Relaxed structures: Fd-3m Ge(100) on Fm-3m YN(100)

4 cells of Ge(100) on 5 of YN(100), with [01-1] along [01-3]; the film is strained by −3.4% and −3.4% in the plane and +3.2% along its normal. The learned potential PET-MAD placed the film on the substrate, for up to three pairs of terminations. DFT then relaxed up to 6 Å on each side of the interface, with the rest of the substrate held and the rest of the film rigid, and the same atoms of each slab alone.

The interface (Ge64H8N50Y50), relaxed in r2SCAN+rVV10:
172
Lattice="3.4554 6.9108 0 -6.9108 3.4554 0 0 0 60.48" pbc="T T F"
Y -1.728 1.726 6.697
N -3.46 3.452 6.734
N -0.005 3.452 6.734
Y -5.183 5.181 6.697
Y -1.728 5.181 6.697
Y 1.728 5.181 6.697
N -3.46 6.907 6.734
N -0.005 6.907 6.734
N 3.451 6.907 6.734
Y -1.728 8.636 6.697
N -1.733 1.727 9.061
Y -6.907 3.456 9.079
Y -3.452 3.456 9.079
Y 0.003 3.456 9.079
N -5.188 5.182 9.061
N -1.733 5.182 9.061
N 1.723 5.182 9.061
Y -3.452 6.911 9.079
Y 0.003 6.911 9.079
N -1.733 8.638 9.061
N 0 0 11.532
Y -1.728 1.728 11.532
N -3.455 3.455 11.532
N 0 3.455 11.532
Y -5.183 5.183 11.532
Y -1.728 5.183 11.532
Y 1.728 5.183 11.532
N -3.455 6.911 11.532
N 0 6.911 11.532
Y -1.728 8.639 11.532
Y 0 0 13.975
N -1.728 1.728 13.975
Y -3.455 3.455 13.975
Y 0 3.455 13.975
N -5.183 5.183 13.975
N -1.728 5.183 13.975
N 1.728 5.183 13.975
Y -3.455 6.911 13.975
Y 0 6.911 13.975
N -1.728 8.639 13.975
N 0 0 16.418
Y -1.728 1.728 16.418
N -3.455 3.455 16.418
N 0 3.455 16.418
Y -5.183 5.183 16.418
Y -1.728 5.183 16.418
Y 1.728 5.183 16.418
N -3.455 6.911 16.418
N 0 6.911 16.418
Y -1.728 8.639 16.418
Y 0 0 18.862
N -1.728 1.728 18.862
Y -3.455 3.455 18.862
Y 0 3.455 18.862
N -5.183 5.183 18.862
N -1.728 5.183 18.862
N 1.728 5.183 18.862
Y -3.455 6.911 18.862
Y 0 6.911 18.862
N -1.728 8.639 18.862
N 0 0 21.305
Y -1.728 1.728 21.305
N -3.455 3.455 21.305
N 0 3.455 21.305
Y -5.183 5.183 21.305
Y -1.728 5.183 21.305
Y 1.728 5.183 21.305
N -3.455 6.911 21.305
N 0 6.911 21.305
Y -1.728 8.639 21.305
Y 0 0 23.748
N -1.728 1.728 23.748
Y -3.455 3.455 23.748
Y 0 3.455 23.748
N -5.183 5.183 23.748
N -1.728 5.183 23.748
N 1.728 5.183 23.748
Y -3.455 6.911 23.748
Y 0 6.911 23.748
N -1.728 8.639 23.748
Y -1.733 1.704 26.217
N -3.436 3.437 26.158
N -0.001 3.455 26.228
Y -5.207 5.191 26.168
Y -1.704 5.175 26.167
Y 1.732 5.207 26.217
N -3.476 6.929 26.157
Y -1.728 8.639 26.176
N 0.043 6.909 26.259
N 3.412 6.912 26.258
N -1.709 5.142 28.441
N -5.205 5.225 28.441
N -1.729 8.637 28.407
Y -3.465 3.523 28.538
Y -3.448 6.844 28.537
Y -0.001 3.455 28.65
N -1.71 1.737 28.843
Y -6.732 3.439 28.765
N 1.706 5.174 28.842
Y -0.18 6.926 28.763
Ge -1.878 2.076 30.802
Ge 1.867 4.835 30.802
Ge -4.223 3.327 31.225
Ge -2.708 7.039 31.228
Ge -0.009 3.458 32.073
Ge 1.718 6.911 32.243
Ge -3.466 5.182 32.576
Ge -1.737 8.64 32.7
Ge -1.621 4.322 33.824
Ge -5.311 6.045 33.824
Ge 0.045 7.658 33.934
Ge -3.52 9.62 33.934
Ge -2.549 2.58 35.291
Ge -4.383 7.787 35.291
Ge -6.071 4.374 35.385
Ge -0.862 5.994 35.385
Ge -0.875 1.728 36.802
Ge -4.331 3.456 36.802
Ge 0.852 5.184 36.802
Ge -2.603 6.911 36.802
Ge -0.011 3.456 38.261
Ge -3.467 5.184 38.261
Ge 1.716 6.911 38.261
Ge -1.739 8.639 38.261
Ge -1.739 4.32 39.721
Ge -5.194 6.047 39.721
Ge -0.011 7.775 39.721
Ge -3.467 9.503 39.721
Ge -2.603 2.592 41.18
Ge -6.058 4.32 41.18
Ge -0.875 6.047 41.18
Ge -4.331 7.775 41.18
Ge -0.875 1.728 42.639
Ge -4.331 3.456 42.639
Ge 0.852 5.184 42.639
Ge -2.603 6.911 42.639
Ge -0.011 3.456 44.098
Ge -3.467 5.184 44.098
Ge 1.716 6.911 44.098
Ge -1.739 8.639 44.098
Ge -1.739 4.32 45.558
Ge -5.194 6.047 45.558
Ge -0.011 7.775 45.558
Ge -3.467 9.503 45.558
Ge -2.603 2.592 47.017
Ge -6.058 4.32 47.017
Ge -0.875 6.047 47.017
Ge -4.331 7.775 47.017
Ge -0.873 1.731 48.475
Ge -4.329 3.459 48.475
Ge 0.855 5.186 48.475
Ge -2.601 6.914 48.475
Ge -0.006 3.458 49.933
Ge -3.461 5.185 49.933
Ge 1.722 6.913 49.933
Ge -1.734 8.641 49.933
Ge -1.732 4.324 51.383
Ge -5.188 6.051 51.383
Ge -0.005 7.779 51.383
Ge -3.46 9.507 51.383
Ge -2.605 2.602 52.806
Ge -6.061 4.329 52.806
Ge -0.877 6.057 52.806
Ge -4.333 7.785 52.806
H -0.206 1.413 53.747
H -3.661 3.141 53.747
H 1.522 4.868 53.747
H -1.933 6.596 53.747
H -1.567 2.075 53.774
H -5.022 3.802 53.774
H 0.161 5.53 53.774
H -3.295 7.258 53.774

The strained slab of Fd-3m Ge(100) alone (Ge64H8), relaxed in r2SCAN+rVV10:
72
Lattice="3.4554 6.9108 0 -6.9108 3.4554 0 0 0 38.4" pbc="T T F"
Ge -1.358 1.961 7.675
Ge -2.142 6.672 7.679
Ge -3.477 3.02 8.533
Ge -0.022 5.612 8.534
Ge -0.133 3.346 9.358
Ge -3.368 5.285 9.36
Ge 1.724 7.061 9.358
Ge -1.769 8.485 9.36
Ge -5.206 6.045 10.78
Ge -3.479 9.5 10.78
Ge -1.75 4.317 10.949
Ge -0.022 7.772 10.949
Ge -6.06 4.312 12.282
Ge -4.352 7.777 12.282
Ge -2.612 2.588 12.382
Ge -0.889 6.046 12.382
Ge -0.887 1.725 13.792
Ge -4.343 3.453 13.792
Ge 0.841 5.181 13.792
Ge -2.615 6.909 13.792
Ge -0.023 3.453 15.251
Ge -3.479 5.181 15.251
Ge 1.705 6.908 15.251
Ge -1.751 8.636 15.251
Ge -1.751 4.317 16.71
Ge -5.206 6.045 16.71
Ge -0.023 7.772 16.71
Ge -3.479 9.5 16.71
Ge -2.615 2.589 18.17
Ge -6.07 4.317 18.17
Ge -0.887 6.045 18.17
Ge -4.342 7.772 18.17
Ge -0.887 1.725 19.629
Ge -4.343 3.453 19.629
Ge 0.841 5.181 19.629
Ge -2.615 6.909 19.629
Ge -0.023 3.453 21.088
Ge -3.479 5.181 21.088
Ge 1.705 6.908 21.088
Ge -1.751 8.636 21.088
Ge -1.751 4.317 22.547
Ge -5.206 6.045 22.547
Ge -0.023 7.772 22.547
Ge -3.479 9.5 22.547
Ge -2.615 2.589 24.007
Ge -6.07 4.317 24.007
Ge -0.887 6.045 24.007
Ge -4.342 7.772 24.007
Ge -0.885 1.728 25.465
Ge -4.34 3.456 25.465
Ge 0.843 5.183 25.465
Ge -2.613 6.911 25.465
Ge -0.018 3.455 26.923
Ge -3.473 5.182 26.923
Ge 1.71 6.91 26.923
Ge -1.746 8.638 26.923
Ge -1.744 4.321 28.373
Ge -5.2 6.049 28.373
Ge -0.017 7.776 28.373
Ge -3.472 9.504 28.373
Ge -2.617 2.599 29.796
Ge -6.072 4.327 29.796
Ge -0.889 6.054 29.796
Ge -4.345 7.782 29.796
H -0.218 1.41 30.737
H -3.673 3.138 30.737
H 1.51 4.865 30.737
H -1.945 6.593 30.737
H -1.579 2.072 30.764
H -5.034 3.799 30.764
H 0.149 5.527 30.764
H -3.307 7.255 30.764
